Relaxed surfaces of Li3NaO2 (Ia-3)

Miller indices refer to the conventional cell with roughly a = 9.7 Å. A slab's termination, or an adsorbate's site, needn't be the most stable one. Unless it was free, the lattice is the bulk crystal's, which may come from another functional.

A (111) slab (96 Li, 32 Na and 64 O atoms), relaxed in r2SCAN with the first 96 atoms held:
192
Lattice="13.8446 0 0 6.9223 11.9897 0 0 0 24.9119" pbc="T T F"
Li 6.864 1.893 10.236
Li 8.773 4.998 10.236
Li 5.13 5.099 10.236
Li 3.52 1.868 10.271
Li 10.466 2.114 10.271
Na 12.217 4.936 10.295
Li 6.78 8.007 10.271
Na 17.306 8.112 10.295
Na 12.011 10.931 10.295
Li 15.554 5.147 10.372
Li 10.525 7.936 10.372
Li 15.454 10.897 10.372
Li 13.762 1.975 10.468
Na 13.845 7.993 10.462
Li 19.098 10.93 10.468
Li 8.674 11.074 10.468
O 3.27 0.11 10.887
O 5.192 2.777 10.887
O 12.114 2.777 10.887
O 8.844 3.108 10.887
O 6.732 6.105 10.887
O 5.382 9.102 10.887
O 0 0 11.043
O 6.922 0 11.043
O 3.461 5.995 11.043
O 10.383 5.995 11.043
O 15.384 2.887 11.199
O 14.035 5.885 11.199
O 11.923 8.882 11.199
O 8.653 9.213 11.199
O 15.575 9.213 11.199
O 17.496 11.88 11.199
Li 12.093 0.915 11.618
Li 1.669 1.059 11.618
Na 6.922 3.997 11.624
Li 7.005 10.015 11.618
Li 5.312 1.093 11.714
Li 10.242 4.054 11.714
Li 5.213 6.842 11.714
Na 8.755 1.058 11.791
Na 3.461 3.878 11.791
Li 13.986 3.983 11.815
Li 15.637 6.89 11.85
Li 11.993 6.992 11.85
Na 8.55 7.053 11.791
Li 10.3 9.876 11.815
Li 13.903 10.097 11.85
Li 17.247 10.121 11.815
Li 6.78 0.014 13.097
Na 3.461 0.118 13.121
Na 12.011 2.938 13.121
Li 10.442 5.865 13.097
Li 13.786 5.889 13.062
Li 3.544 6.111 13.097
Na 5.294 8.933 13.121
Li 15.696 8.994 13.062
Li 12.052 9.096 13.062
Li 15.454 2.903 13.198
Li 8.632 9.144 13.198
Li 17.447 11.932 13.198
Na 0 0 13.288
Li 5.254 2.937 13.294
Li 8.674 3.081 13.294
Li 6.839 5.971 13.294
O 5.382 1.109 13.713
O 10.193 4.107 13.713
O 5.192 6.774 13.713
O 12.114 6.774 13.713
O 15.766 7.104 13.713
O 13.654 10.102 13.713
O 6.922 3.997 13.869
O 13.845 3.997 13.869
O 10.383 9.991 13.869
O 17.306 9.991 13.869
O 11.923 0.889 14.025
O 1.731 1.219 14.025
O 8.653 1.219 14.025
O 3.652 3.886 14.025
O 8.462 6.884 14.025
O 7.113 9.881 14.025
Li 7.005 2.022 14.444
Li 5.171 4.912 14.444
Li 8.591 5.056 14.444
Na 13.845 7.993 14.45
Li 12.235 5.09 14.54
Li 17.164 8.051 14.54
Li 12.135 10.839 14.54
Li 10.3 1.883 14.641
Li 3.402 2.128 14.641
Na 15.678 5.055 14.617
Na 10.383 7.875 14.617
Li 7.064 7.979 14.641
Na 15.473 11.05 14.617
Li 13.903 2.104 14.676
Li 8.715 10.887 14.676
Li 18.916 10.989 14.676
Na 5.275 0.921 7.271
Na 10.41 4.108 7.271
Na 5.082 6.961 7.271
Li 2.04 0.968 7.437
Li 11.986 1.283 7.437
Li 6.741 9.738 7.437
Na 6.922 3.997 7.455
Li 13.662 4.04 7.547
Li 17.359 9.811 7.547
Li 10.513 10.128 7.547
Li 12.168 6.992 7.629
Li 15.55 7.042 7.629
Li 13.816 9.946 7.629
Li 8.647 0.945 7.803
Li 3.417 4.028 7.803
Li 8.702 7.016 7.803
O 13.561 2.154 8.025
O 19.043 10.667 8.025
O 8.93 11.158 8.025
O 12.247 5.147 8.107
O 17.108 8.033 8.107
O 12.178 10.8 8.107
O 3.469 2.008 8.243
O 10.37 2 8.243
O 6.927 7.981 8.243
O 13.845 7.993 8.194
O 7.08 1.887 8.337
O 5.016 4.915 8.337
O 8.67 5.188 8.337
O 15.586 5.164 8.339
O 10.524 7.899 8.339
O 15.424 10.916 8.339
Na 0 0 8.701
Li 13.92 6.036 8.769
Li 12.112 8.906 8.769
Li 15.501 9.037 8.769
Li 3.395 0.071 8.926
Li 12.086 2.905 8.926
Li 5.286 9.014 8.926
Li 5.131 2.953 8.984
Li 8.721 2.967 8.984
Na 15.405 3 8.967
Li 17.224 6.023 8.951
Li 6.915 6.07 8.984
Li 10.449 6.051 8.951
Na 8.74 9.138 8.967
Na 17.389 11.841 8.967
Li 13.861 11.905 8.951
Li 1.792 1.043 15.928
Na 5.362 0.997 15.945
Li 12.045 1.03 15.928
Na 10.301 4.145 15.945
Na 5.104 6.848 15.945
Li 6.93 9.917 15.928
Li 8.681 1.092 15.986
Li 3.528 3.926 15.986
Li 13.828 4.082 15.961
Li 8.558 6.972 15.986
Li 17.24 9.935 15.961
Li 10.465 9.963 15.961
Li 12.188 6.949 16.143
Li 15.577 7.08 16.143
Li 13.769 9.95 16.143
Na 6.922 3.997 16.211
O 13.687 2.11 16.575
O 12.265 5.071 16.573
O 17.165 8.087 16.573
O 12.103 10.822 16.573
O 19.019 10.798 16.575
O 8.828 11.072 16.575
O 3.453 1.988 16.669
O 10.396 1.996 16.669
O 6.918 8.005 16.669
O 13.845 7.993 16.718
O 15.511 5.186 16.804
O 10.581 7.954 16.804
O 15.442 10.84 16.804
O 7.206 1.842 16.887
O 4.915 4.828 16.887
O 8.646 5.319 16.887
Li 12.12 3.051 17.109
Li 18.987 8.97 17.109
Li 10.427 11.958 17.109
Li 13.873 6.041 17.283
Li 12.139 8.944 17.283
Li 15.521 8.994 17.283
Li 17.177 5.858 17.365
Li 10.33 6.175 17.365
Li 14.027 11.946 17.365
Na 0 0 17.456
Li 8.781 2.714 17.475
Li 4.882 3.028 17.475
Li 7.104 6.248 17.475
Na 15.492 3.076 17.641
Na 8.762 9.025 17.641
Na 17.279 11.878 17.641
